Relaxed crystal structures

KNaTeS2 (Cmc21), relaxed in r2SCAN:
{"group": "Cmc2_1", "cell": {"a": 7.531, "b": 9.867, "c": 7.231}, "sites": [["K", "4a", 0, 0.4262, 0.405], ["Na", "4a", 0, 0.1104, 0.5825], ["Te", "4a", 0, 0.2126, 0.0299], ["S", "8b", 0.2401, 0.1558, 0.2447]]}

KNaTeS2 (Cmc21), relaxed in r2SCAN:
{"group": "Cmc2_1", "cell": {"a": 7.398, "b": 10.415, "c": 7.065}, "sites": [["Na", "4a", 0, 0.4496, 0.42], ["K", "4a", 0, 0.1153, 0.5847], ["Te", "4a", 0, 0.2221, 0.0528], ["S", "8b", 0.2596, 0.1298, 0.2175]]}

CsKTeSe2 (Cmc21), relaxed in r2SCAN:
{"group": "Cmc2_1", "cell": {"a": 8.17, "b": 11.064, "c": 8.106}, "sites": [["Cs", "4a", 0, 0.4292, 0.405], ["K", "4a", 0, 0.1052, 0.6062], ["Te", "4a", 0, 0.2118, 0.0485], ["Se", "8b", 0.2372, 0.1655, 0.2464]]}

RbKTeSe2 (Cmc21), relaxed in r2SCAN:
{"group": "Cmc2_1", "cell": {"a": 7.983, "b": 10.754, "c": 7.947}, "sites": [["Rb", "4a", 0, 0.4239, 0.405], ["K", "4a", 0, 0.103, 0.6058], ["Te", "4a", 0, 0.2163, 0.0437], ["Se", "8b", 0.243, 0.1616, 0.245]]}

KNaTeS2 (Pmn21), relaxed in r2SCAN:
{"group": "Pmn2_1", "cell": {"a": 7.374, "b": 8.909, "c": 4.212}, "sites": [["K", "2a", 0, 0.5612, 0.46], ["Na", "2a", 0, 0.9657, 0.5698], ["Te", "2a", 0, 0.2377, 0.0465], ["S", "4b", 0.2582, 0.2314, 0.413]]}

RbKTeSe2 (Cm), relaxed in r2SCAN:
{"group": "Cm", "cell": {"a": 10.724, "b": 7.919, "c": 4.313, "beta": 112.37}, "sites": [["Rb", "2a", 0.303, 0, 0.748], ["K", "2a", 0.7087, 0, 0.1765], ["Te", "2a", 0.0016, 0, 0.0138], ["Se", "4b", 0.0041, 0.2526, 0.4146]]}

RbKTeSe2 (Cm), relaxed in HSE06:
{"group": "Cm", "cell": {"a": 10.758, "b": 7.953, "c": 4.483, "beta": 112.27}, "sites": [["Rb", "2a", 0.303, 0, 0.748], ["K", "2a", 0.719, 0, 0.2161], ["Te", "2a", 0.0039, 0, 0.0305], ["Se", "4b", 0.0047, 0.2508, 0.3953]]}

RbKTeSe2 (Cmc21), relaxed in r2SCAN:
{"group": "Cmc2_1", "cell": {"a": 7.907, "b": 10.955, "c": 7.928}, "sites": [["K", "4a", 0, 0.4205, 0.405], ["Rb", "4a", 0, 0.1008, 0.603], ["Te", "4a", 0, 0.2219, 0.0492], ["Se", "8b", 0.2498, 0.1565, 0.2394]]}

RbKTeSe2 (P21/c), relaxed in r2SCAN:
{"group": "P2_1/c", "cell": {"a": 9.926, "b": 4.515, "c": 15.336, "beta": 90.12}, "sites": [["Rb", "4e", 0.542, 0.2871, 0.1233], ["K", "4e", 0.959, 0.2931, 0.1227], ["Te", "4e", 0.2421, 0.8387, 0.1216], ["Se", "4e", 0.2411, 0.2052, 0.2519], ["Se", "4e", 0.2409, 0.1902, 0.9877]]}
